Relaxed structures: P42/mnm MgF2(101) on Pmc21 InGaN2(110) [wurtzite (10-10)]

3 cells of MgF2(101) on 2 of InGaN2(110), with [10-1] along [001]; the film is strained by −0.8% and −2.1% in the plane and +1.3% along its normal. The learned potential PET-MAD placed the film on the substrate, for up to three pairs of terminations. DFT then relaxed up to 6 Å on each side of the interface, with the rest of the substrate held and the rest of the film rigid, and the same atoms of each slab alone.

The strained slab of P42/mnm MgF2(101) alone (96 F and 48 Mg atoms), relaxed in r2SCAN+rVV10:
144
Lattice="5.4497 0 0 0 13.4711 0 0 0 33.6" pbc="T T F"
F 0.468 0.488 7.054
F 3.193 1.024 7.054
F 0.468 4.978 7.055
F 3.193 5.515 7.055
F 0.469 9.469 7.055
F 3.193 10.005 7.055
Mg 4.742 1.753 7.848
Mg 2.017 4.25 7.848
Mg 4.742 6.243 7.849
Mg 2.017 8.74 7.848
Mg 4.742 10.734 7.849
Mg 2.017 13.23 7.848
F 0.92 2.744 8.542
F 3.644 3.258 8.542
F 0.92 7.234 8.542
F 3.644 7.748 8.542
F 0.92 11.725 8.542
F 3.644 12.239 8.542
F 2.122 0.508 9.655
F 4.847 1.004 9.654
F 2.122 4.998 9.655
F 4.847 5.494 9.654
F 2.122 9.489 9.654
F 4.847 9.985 9.655
Mg 0.987 1.899 10.385
Mg 3.711 4.103 10.384
Mg 0.987 6.389 10.385
Mg 3.711 8.593 10.384
Mg 0.987 10.88 10.385
Mg 3.712 13.084 10.384
F 2.567 2.756 11.175
F 5.293 3.246 11.174
F 2.567 7.246 11.175
F 5.292 7.736 11.174
F 2.567 11.737 11.175
F 5.292 12.226 11.174
F 3.761 0.509 12.175
F 1.036 1.002 12.176
F 3.761 5 12.175
F 1.036 5.492 12.176
F 3.762 9.49 12.175
F 1.036 9.983 12.177
Mg 2.618 1.878 12.965
Mg 5.342 4.123 12.964
Mg 2.618 6.368 12.965
Mg 5.342 8.613 12.964
Mg 2.618 10.858 12.965
Mg 5.342 13.104 12.964
F 4.192 2.769 13.749
F 1.471 3.233 13.749
F 4.192 7.26 13.749
F 1.471 7.723 13.749
F 4.192 11.75 13.749
F 1.471 12.214 13.749
F 5.417 0.522 14.738
F 2.697 0.986 14.739
F 5.417 5.013 14.738
F 2.697 5.476 14.739
F 5.417 9.503 14.738
F 2.697 9.966 14.739
Mg 4.271 1.878 15.523
Mg 1.546 4.123 15.522
Mg 4.271 6.368 15.523
Mg 1.546 8.613 15.522
Mg 4.271 10.858 15.523
Mg 1.546 13.104 15.522
F 0.396 2.769 16.307
F 3.124 3.233 16.308
F 0.396 7.26 16.307
F 3.124 7.723 16.308
F 0.396 11.75 16.307
F 3.124 12.214 16.308
F 1.621 0.522 17.296
F 4.35 0.986 17.297
F 1.621 5.013 17.296
F 4.35 5.476 17.297
F 1.621 9.503 17.296
F 4.35 9.966 17.297
Mg 0.475 1.878 18.081
Mg 3.199 4.123 18.08
Mg 0.475 6.368 18.081
Mg 3.199 8.613 18.08
Mg 0.475 10.858 18.081
Mg 3.199 13.104 18.08
F 2.049 2.769 18.865
F 4.778 3.233 18.866
F 2.049 7.26 18.865
F 4.778 7.723 18.866
F 2.049 11.75 18.865
F 4.778 12.214 18.866
F 3.274 0.522 19.854
F 0.554 0.986 19.855
F 3.274 5.013 19.854
F 0.554 5.476 19.855
F 3.274 9.503 19.854
F 0.554 9.966 19.855
Mg 2.128 1.878 20.639
Mg 4.852 4.123 20.638
Mg 2.128 6.368 20.639
Mg 4.852 8.613 20.638
Mg 2.128 10.858 20.639
Mg 4.852 13.104 20.638
F 3.702 2.769 21.423
F 0.982 3.233 21.424
F 3.702 7.26 21.423
F 0.982 7.723 21.424
F 3.702 11.75 21.423
F 0.982 12.214 21.424
F 4.91 0.517 22.42
F 2.182 0.996 22.422
F 4.91 5.008 22.42
F 2.182 5.487 22.422
F 4.91 9.498 22.42
F 2.182 9.977 22.422
Mg 3.762 1.858 23.208
Mg 1.037 4.142 23.209
Mg 3.762 6.348 23.208
Mg 1.037 8.633 23.209
Mg 3.762 10.838 23.208
Mg 1.037 13.123 23.209
F 5.345 2.76 23.94
F 2.62 3.239 23.941
F 5.345 7.25 23.94
F 2.62 7.729 23.941
F 5.345 11.74 23.94
F 2.62 12.22 23.941
F 1.101 0.5 25.054
F 3.825 1.008 25.053
F 1.101 4.991 25.054
F 3.825 5.498 25.053
F 1.101 9.481 25.054
F 3.825 9.989 25.053
Mg 5.446 2.003 25.744
Mg 2.723 3.995 25.743
Mg 5.446 6.493 25.744
Mg 2.723 8.485 25.743
Mg 5.446 10.983 25.744
Mg 2.723 12.976 25.743
F 1.535 2.743 26.551
F 4.264 3.261 26.551
F 1.535 7.233 26.551
F 4.264 7.752 26.551
F 1.535 11.723 26.551
F 4.264 12.242 26.551
